Relaxed structures from a DFT study of Sn(NMe2)4 adsorbed on amorphous SiO2 with 4.1 Si-CH3 per nm²

They can include metastable forms and reference structures, such as a clean host or a free molecule. Learned potentials proposed many of the starting structures, and made any amorphous part.

A slab (C14H48N4O54Si29Sn), relaxed in r2SCAN+rVV10 with the first 34 atoms held:
150
Lattice="12.0481 0 0 -0.1842 12.0409 0 0 0 35" pbc="T T F"
H 6.495 8.504 5
H 1.397 2.37 5.221
H 5.891 4.253 5.189
H 11.44 11.547 5.236
O 0.269 11.591 5.618
O 0.771 2.226 5.933
O 8.161 3.645 6.092
H 10.633 4.226 6.212
Si 6.606 3.958 6.436
Si 6.571 8.685 6.449
Si 0.771 0.764 6.654
O 7.192 10.182 6.744
H 2.94 4.14 6.884
Si 9.444 3.98 7.027
O 5.941 2.668 7.147
O 7.549 7.546 7.092
O 5.076 8.57 7.086
O 2.237 0.405 7.21
O 6.488 5.182 7.481
O 9.145 0.083 7.704
O 11.695 0.874 7.784
O 9.067 5.368 7.81
O 3.884 10.753 7.875
O 9.703 2.679 7.951
Si 7.654 6.183 7.968
Si 7.948 10.878 8
Si 3.326 0.06 8.346
Si 10.2 1.178 8.301
Si 4.285 9.267 8.312
O 8.806 9.659 8.647
O 2.967 8.441 8.835
O 6.863 11.426 9.101
O 5.329 9.28 9.562
O 2.308 11.819 9.685
Si 2.994 4.305 8.335
O 2.981 5.898 8.486
O 4.468 1.165 8.659
Si 5.356 2.519 8.666
O 4.365 3.745 8.985
O 1.776 3.623 9.166
O 7.329 6.458 9.525
Si 2.847 7.033 9.598
O 6.511 2.625 9.816
O 10.333 1.084 9.901
Si 9.228 9.486 10.202
O 1.42 6.825 10.348
O 10.708 10.049 10.434
O 11.708 3.272 10.584
O 4.147 7.03 10.584
Si 1.279 3.34 10.685
O 9.046 7.975 10.714
Si 7.106 11.451 10.711
O 9.016 3.138 10.822
Si 10.44 2.331 10.933
Si 4.984 8.398 10.917
Si 7.569 2.407 11.028
Si 7.708 7.088 10.961
Si 2.031 0.323 11.132
O 7.915 0.839 11.067
O 8.212 10.359 11.093
O 1.976 1.957 11.214
O 0.347 11.854 11.363
O 6.426 7.958 11.514
O 1.661 4.599 11.673
Si 11.463 10.606 11.747
O 5.888 11.201 11.743
Si 1.175 6.159 11.815
O 3.97 9.248 11.85
O 8.07 5.983 12.06
O 0.338 9.353 12.184
O 2.808 11.675 12.247
O 10.742 1.765 12.403
O 7.052 2.724 12.54
O 11.732 6.199 12.463
O 1.962 7.205 12.804
Si 3.387 10.313 12.929
O 10.421 11.188 12.864
H 10.425 4.3 13.18
H 8.931 3.45 13.275
Si 1.165 8.553 13.323
Si 6.005 11.173 13.403
Si 10.322 0.648 13.5
H 3.578 3.179 13.558
Si 8.587 5.837 13.61
C 9.495 4.237 13.744
H 7.105 9.051 13.729
H 8.32 10.318 13.708
O 8.762 0.963 13.84
O 6.222 0.658 13.915
Si 7.353 1.806 13.895
O 2.262 9.598 13.859
O 4.571 10.653 13.948
Si 11.322 6.658 14.017
O 9.729 6.972 13.979
C 7.319 10.071 14.051
H 1.966 3.107 14.283
H 2.864 4.636 14.268
C 2.97 3.556 14.391
O 0.065 8.053 14.391
H 6.359 5.331 14.482
H 6.692 7.062 14.544
C 7.127 6.073 14.709
H 0.355 0.743 14.786
H 9.733 3.955 14.768
H 11.935 4.414 14.92
C 11.339 0.829 15.019
H 4.206 1.311 15.081
H 4.337 6.301 15.074
H 7.299 10.095 15.144
H 3.399 7.786 15.247
C 11.906 5.441 15.277
H 11.169 1.802 15.484
C 7.125 2.731 15.464
H 6.1 3.118 15.505
H 7.815 3.547 15.647
H 0.872 5.728 15.582
N 3.6 3.239 15.657
H 11.095 0.057 15.751
H 7.38 5.993 15.768
C 3.897 6.984 15.802
C 3.665 1.805 15.895
H 2.67 1.333 15.965
H 11.276 5.474 16.17
H 7.229 2.005 16.275
H 4.719 7.453 16.368
N 2.937 6.29 16.638
H 0.921 2.742 16.724
H 4.199 1.59 16.824
H 1.714 7.952 17.002
Sn 3.31 4.403 17.297
C 2.26 7.181 17.562
C 0.696 2.959 17.77
H 11.821 3.562 17.794
H 6.784 4.686 17.831
H 5.732 6.113 17.922
H 1.532 6.627 18.16
H 0.472 2.002 18.266
H 2.946 7.698 18.252
N 1.812 3.622 18.397
C 6.003 5.185 18.428
N 4.834 4.358 18.638
H 5.889 2.503 18.757
C 5.15 3.111 19.305
H 4.246 2.512 19.438
H 6.455 5.453 19.393
C 1.59 3.972 19.78
H 0.732 4.652 19.912
H 2.475 4.457 20.196
H 5.57 3.311 20.3
H 1.385 3.075 20.383

A slab (C14H48N4O54Si29Sn), relaxed in r2SCAN+rVV10 with the first 34 atoms held:
150
Lattice="12.0481 0 0 -0.1842 12.0409 0 0 0 35" pbc="T T F"
H 6.495 8.504 5
H 1.397 2.37 5.221
H 5.891 4.253 5.189
H 11.44 11.547 5.236
O 0.269 11.591 5.618
O 0.771 2.226 5.933
O 8.161 3.645 6.092
H 10.633 4.226 6.212
Si 6.606 3.958 6.436
Si 6.571 8.685 6.449
Si 0.771 0.764 6.654
O 7.192 10.182 6.744
H 2.94 4.14 6.884
Si 9.444 3.98 7.027
O 5.941 2.668 7.147
O 7.549 7.546 7.092
O 5.076 8.57 7.086
O 2.237 0.405 7.21
O 6.488 5.182 7.481
O 9.145 0.083 7.704
O 11.695 0.874 7.784
O 9.067 5.368 7.81
O 3.884 10.753 7.875
O 9.703 2.679 7.951
Si 7.654 6.183 7.968
Si 7.948 10.878 8
Si 3.326 0.06 8.346
Si 10.2 1.178 8.301
Si 4.285 9.267 8.312
O 8.806 9.659 8.647
O 2.967 8.441 8.835
O 6.863 11.426 9.101
O 5.329 9.28 9.562
O 2.308 11.819 9.685
Si 2.996 4.306 8.335
O 2.984 5.9 8.485
O 4.468 1.165 8.659
Si 5.355 2.519 8.665
O 4.366 3.746 8.985
O 1.778 3.625 9.166
O 7.327 6.456 9.526
Si 2.845 7.032 9.599
O 6.514 2.623 9.81
O 10.338 1.09 9.901
Si 9.225 9.484 10.204
O 1.418 6.817 10.348
O 10.706 10.043 10.441
O 11.711 3.281 10.585
O 4.144 7.032 10.586
Si 1.283 3.341 10.684
O 9.042 7.973 10.714
Si 7.107 11.456 10.71
O 9.018 3.144 10.818
Si 10.443 2.34 10.931
Si 4.981 8.4 10.917
Si 7.572 2.409 11.022
Si 7.702 7.088 10.962
Si 2.027 0.319 11.131
O 7.925 0.841 11.062
O 8.206 10.357 11.092
O 1.972 1.953 11.208
O 0.343 11.849 11.364
O 6.423 7.961 11.514
O 1.676 4.594 11.676
O 5.887 11.219 11.743
Si 1.187 6.154 11.82
O 3.971 9.255 11.848
Si 11.455 10.606 11.756
O 8.059 5.989 12.07
O 0.324 9.355 12.211
O 2.802 11.673 12.249
O 10.741 1.777 12.402
O 7.048 2.726 12.529
O 11.751 6.176 12.487
O 1.972 7.215 12.793
Si 3.388 10.314 12.932
O 10.406 11.198 12.861
H 10.414 4.31 13.213
H 8.904 3.487 13.259
Si 1.173 8.552 13.332
Si 6.003 11.189 13.404
Si 10.32 0.66 13.499
H 3.601 2.53 13.524
Si 8.581 5.865 13.62
H 7.118 9.073 13.709
H 8.323 10.348 13.711
O 8.76 0.982 13.844
C 9.471 4.253 13.758
O 6.214 0.671 13.923
Si 7.347 1.817 13.89
O 2.271 9.594 13.866
O 4.573 10.661 13.946
H 1.935 2.804 14.05
H 4.094 4.923 13.988
Si 11.322 6.654 14.029
O 9.736 6.995 13.964
C 7.323 10.09 14.046
C 2.947 2.544 14.405
O 0.09 8.029 14.408
H 2.43 5.147 14.518
H 6.356 5.406 14.546
H 6.715 7.13 14.577
C 7.14 6.138 14.741
H 0.355 0.644 14.791
H 2.916 1.533 14.813
H 9.684 3.942 14.778
H 0.003 4.438 14.931
C 3.43 4.844 14.86
C 11.349 0.835 15.008
H 7.296 10.101 15.139
C 11.827 5.429 15.327
H 11.266 1.844 15.415
C 7.086 2.753 15.446
N 3.457 3.491 15.385
H 6.039 3.077 15.464
H 7.723 3.611 15.624
H 3.761 5.569 15.608
H 11.037 0.131 15.783
H 0.671 5.799 15.835
H 7.426 6.068 15.792
H 4.619 0.953 16.027
H 11.049 5.317 16.085
H 7.217 2.048 16.272
H 3.829 11.478 16.691
H 5.509 4.906 16.82
C 4.303 0.464 16.949
Sn 3.024 3.176 17.351
H 11.302 3.095 17.51
H 5.18 0.4 17.615
N 3.188 1.162 17.563
H 0.388 1.735 17.6
C 5.495 4.865 17.908
C 0.097 2.671 18.081
N 1.211 3.581 18.151
H 6.293 4.173 18.227
H 0.049 5.341 18.285
H 5.761 5.863 18.284
N 4.185 4.485 18.392
H 2.265 11.588 18.682
C 2.817 0.571 18.834
C 0.892 4.838 18.783
H 1.748 5.513 18.756
H 11.759 2.427 19.084
H 2.021 1.144 19.312
H 3.662 0.511 19.539
C 4.154 4.372 19.838
H 0.604 4.697 19.837
H 4.901 3.661 20.228
H 3.169 4.046 20.18
H 4.361 5.347 20.3

A slab (C14H48N4O54Si29Sn), relaxed in r2SCAN+rVV10 with the first 34 atoms held:
150
Lattice="12.0481 0 0 -0.1842 12.0409 0 0 0 35" pbc="T T F"
H 6.495 8.504 5
H 1.397 2.37 5.221
H 5.891 4.253 5.189
H 11.44 11.547 5.236
O 0.269 11.591 5.618
O 0.771 2.226 5.933
O 8.161 3.645 6.092
H 10.633 4.226 6.212
Si 6.606 3.958 6.436
Si 6.571 8.685 6.449
Si 0.771 0.764 6.654
O 7.192 10.182 6.744
H 2.94 4.14 6.884
Si 9.444 3.98 7.027
O 5.941 2.668 7.147
O 7.549 7.546 7.092
O 5.076 8.57 7.086
O 2.237 0.405 7.21
O 6.488 5.182 7.481
O 9.145 0.083 7.704
O 11.695 0.874 7.784
O 9.067 5.368 7.81
O 3.884 10.753 7.875
O 9.703 2.679 7.951
Si 7.654 6.183 7.968
Si 7.948 10.878 8
Si 3.326 0.06 8.346
Si 10.2 1.178 8.301
Si 4.285 9.267 8.312
O 8.806 9.659 8.647
O 2.967 8.441 8.835
O 6.863 11.426 9.101
O 5.329 9.28 9.562
O 2.308 11.819 9.685
Si 2.998 4.307 8.336
O 2.991 5.901 8.482
O 4.468 1.165 8.659
Si 5.357 2.518 8.666
O 4.368 3.746 8.985
O 1.782 3.634 9.177
O 7.322 6.461 9.523
Si 2.851 7.032 9.597
O 6.513 2.622 9.815
O 10.336 1.085 9.9
Si 9.224 9.482 10.203
O 1.427 6.817 10.348
O 10.705 10.042 10.438
O 11.711 3.273 10.583
O 4.148 7.032 10.586
Si 1.282 3.342 10.693
O 9.041 7.971 10.714
Si 7.106 11.452 10.711
O 9.019 3.138 10.819
Si 10.444 2.332 10.932
Si 4.982 8.401 10.918
Si 7.574 2.404 11.025
Si 7.699 7.089 10.959
Si 2.028 0.323 11.13
O 7.926 0.837 11.06
O 8.207 10.355 11.094
O 1.978 1.957 11.219
O 0.34 11.86 11.349
O 6.424 7.965 11.515
O 1.655 4.595 11.693
Si 11.469 10.606 11.742
O 5.888 11.216 11.747
Si 1.172 6.158 11.816
O 3.97 9.252 11.852
O 8.046 5.979 12.057
O 0.36 9.361 12.172
O 2.795 11.67 12.25
O 10.746 1.767 12.402
O 11.72 6.216 12.44
O 7.059 2.713 12.538
O 1.957 7.199 12.813
Si 3.384 10.313 12.934
O 10.434 11.185 12.868
H 10.402 4.33 13.14
H 8.918 3.465 13.257
Si 1.166 8.554 13.321
Si 6.002 11.182 13.408
Si 10.337 0.647 13.5
Si 8.563 5.845 13.607
C 9.485 4.251 13.724
H 7.103 9.056 13.713
H 8.316 10.325 13.714
O 8.773 0.949 13.836
O 6.226 0.663 13.932
Si 7.37 1.799 13.894
H 3.855 3.296 13.947
O 2.267 9.588 13.867
O 4.566 10.663 13.95
Si 11.297 6.674 13.99
O 9.704 6.989 13.955
C 7.314 10.072 14.049
O 0.044 8.064 14.373
H 6.33 5.348 14.497
H 3.151 4.793 14.579
H 6.676 7.078 14.552
H 2.234 3.278 14.652
H 9.748 3.958 14.737
C 7.105 6.087 14.715
H 0.378 0.728 14.771
C 3.24 3.719 14.753
H 11.952 4.434 14.872
C 11.366 0.838 15.011
H 7.289 10.084 15.142
C 11.86 5.45 15.252
H 4.417 1.476 15.541
H 11.22 1.822 15.462
C 7.174 2.735 15.457
H 6.167 3.162 15.506
H 7.896 3.525 15.635
H 0.789 5.765 15.635
H 4.283 6.517 15.595
H 3.225 7.933 15.657
H 11.113 0.081 15.757
H 7.367 6.008 15.772
N 3.86 3.445 16.041
H 11.163 5.434 16.094
C 3.872 2.014 16.325
H 7.253 2.01 16.272
C 3.689 7.146 16.264
H 2.86 1.576 16.378
N 2.663 6.361 16.936
H 4.382 7.645 16.962
H 1.288 7.918 17.213
H 4.375 1.818 17.276
H 6.329 4.374 17.381
H 0.268 4.453 17.722
Sn 3.314 4.565 17.662
H 0.411 2.687 17.758
C 1.849 7.188 17.812
H 6.473 5.913 18.256
C 0.541 3.608 18.353
C 6.237 4.84 18.361
H 1.13 6.578 18.362
H 2.443 7.754 18.548
N 1.883 3.768 18.873
N 4.919 4.601 18.912
H 7.006 4.404 19.015
H 2.163 1.677 19.212
H 11.868 3.56 19.18
C 2.27 2.652 19.717
H 3.308 2.752 20.038
H 4.908 6.358 20.13
C 4.733 5.271 20.186
H 1.638 2.624 20.614
H 3.72 5.111 20.561
H 5.434 4.869 20.93

A slab (C14H48N4O54Si29Sn), relaxed in r2SCAN+rVV10 with the first 34 atoms held:
150
Lattice="12.0481 0 0 -0.1842 12.0409 0 0 0 35" pbc="T T F"
H 6.495 8.504 5
H 1.397 2.37 5.221
H 5.891 4.253 5.189
H 11.44 11.547 5.236
O 0.269 11.591 5.618
O 0.771 2.226 5.933
O 8.161 3.645 6.092
H 10.633 4.226 6.212
Si 6.606 3.958 6.436
Si 6.571 8.685 6.449
Si 0.771 0.764 6.654
O 7.192 10.182 6.744
H 2.94 4.14 6.884
Si 9.444 3.98 7.027
O 5.941 2.668 7.147
O 7.549 7.546 7.092
O 5.076 8.57 7.086
O 2.237 0.405 7.21
O 6.488 5.182 7.481
O 9.145 0.083 7.704
O 11.695 0.874 7.784
O 9.067 5.368 7.81
O 3.884 10.753 7.875
O 9.703 2.679 7.951
Si 7.654 6.183 7.968
Si 7.948 10.878 8
Si 3.326 0.06 8.346
Si 10.2 1.178 8.301
Si 4.285 9.267 8.312
O 8.806 9.659 8.647
O 2.967 8.441 8.835
O 6.863 11.426 9.101
O 5.329 9.28 9.562
O 2.308 11.819 9.685
Si 2.998 4.307 8.336
O 2.989 5.901 8.483
O 4.468 1.165 8.659
Si 5.356 2.518 8.666
O 4.368 3.746 8.985
O 1.782 3.633 9.176
O 7.322 6.46 9.523
Si 2.85 7.032 9.598
O 6.513 2.621 9.813
O 10.335 1.085 9.9
Si 9.224 9.482 10.203
O 1.425 6.819 10.348
O 10.705 10.041 10.439
O 11.71 3.273 10.58
O 4.147 7.032 10.586
Si 1.281 3.343 10.691
O 9.04 7.971 10.714
Si 7.106 11.451 10.711
O 9.018 3.138 10.817
Si 10.443 2.333 10.931
Si 4.98 8.402 10.918
Si 7.573 2.404 11.024
Si 7.698 7.089 10.959
Si 2.027 0.323 11.13
O 7.924 0.836 11.063
O 8.207 10.354 11.094
O 1.978 1.958 11.218
O 0.339 11.862 11.348
O 6.423 7.966 11.515
O 1.652 4.597 11.691
Si 11.466 10.609 11.744
O 5.887 11.211 11.744
Si 1.169 6.16 11.815
O 3.967 9.252 11.851
O 8.044 5.979 12.057
O 0.359 9.366 12.177
O 2.793 11.669 12.251
O 10.744 1.771 12.402
O 11.717 6.218 12.44
O 7.056 2.716 12.535
O 1.954 7.2 12.812
Si 3.382 10.312 12.934
O 10.43 11.19 12.867
H 10.398 4.331 13.153
H 8.91 3.472 13.256
Si 1.164 8.555 13.324
Si 6.002 11.179 13.405
Si 10.335 0.652 13.501
Si 8.559 5.85 13.609
C 9.477 4.254 13.73
H 7.109 9.056 13.709
H 8.318 10.329 13.714
O 8.774 0.959 13.843
H 3.749 3.362 13.849
O 6.228 0.66 13.925
Si 7.365 1.802 13.892
O 2.268 9.587 13.87
O 4.567 10.662 13.948
Si 11.294 6.676 13.991
O 9.701 6.994 13.954
C 7.316 10.072 14.047
O 0.043 8.064 14.375
H 2.13 3.256 14.549
H 2.987 4.808 14.531
H 6.324 5.361 14.499
H 6.673 7.089 14.548
C 3.118 3.733 14.668
H 9.732 3.956 14.744
C 7.101 6.098 14.715
H 0.381 0.712 14.763
H -0.061 4.443 14.854
C 11.371 0.84 15.008
H 7.288 10.082 15.14
C 11.85 5.448 15.252
H 4.361 1.505 15.378
C 7.145 2.743 15.448
H 11.243 1.831 15.45
H 6.136 3.167 15.473
H 4.225 6.394 15.508
H 7.86 3.536 15.638
H 3.294 7.891 15.636
H 0.754 5.787 15.675
H 11.111 0.094 15.761
H 7.362 6.023 15.772
N 3.745 3.437 15.947
H 11.127 5.39 16.069
H 2.802 1.528 16.215
C 3.8 1.997 16.18
C 3.727 7.064 16.212
H 7.206 2.023 16.27
N 2.679 6.362 16.942
H 4.499 7.497 16.87
H 4.31 1.784 17.124
H 6.179 4.439 17.287
H 1.476 8.035 17.32
Sn 3.199 4.501 17.606
H 0.001 3.104 17.691
C 2.005 7.249 17.876
H 0.14 4.846 17.983
C 6.107 4.692 18.344
C 0.335 3.866 18.417
H 6.343 5.764 18.46
H 1.268 6.704 18.469
H 2.695 7.748 18.574
H 1.705 1.597 18.773
N 1.727 3.736 18.789
H 6.888 4.131 18.877
N 4.797 4.344 18.856
H 11.749 3.762 19.308
C 2 2.45 19.407
H 3.063 2.349 19.634
C 4.63 4.746 20.24
H 1.443 2.362 20.349
H 4.824 5.819 20.401
H 3.617 4.532 20.584
H 5.33 4.192 20.88
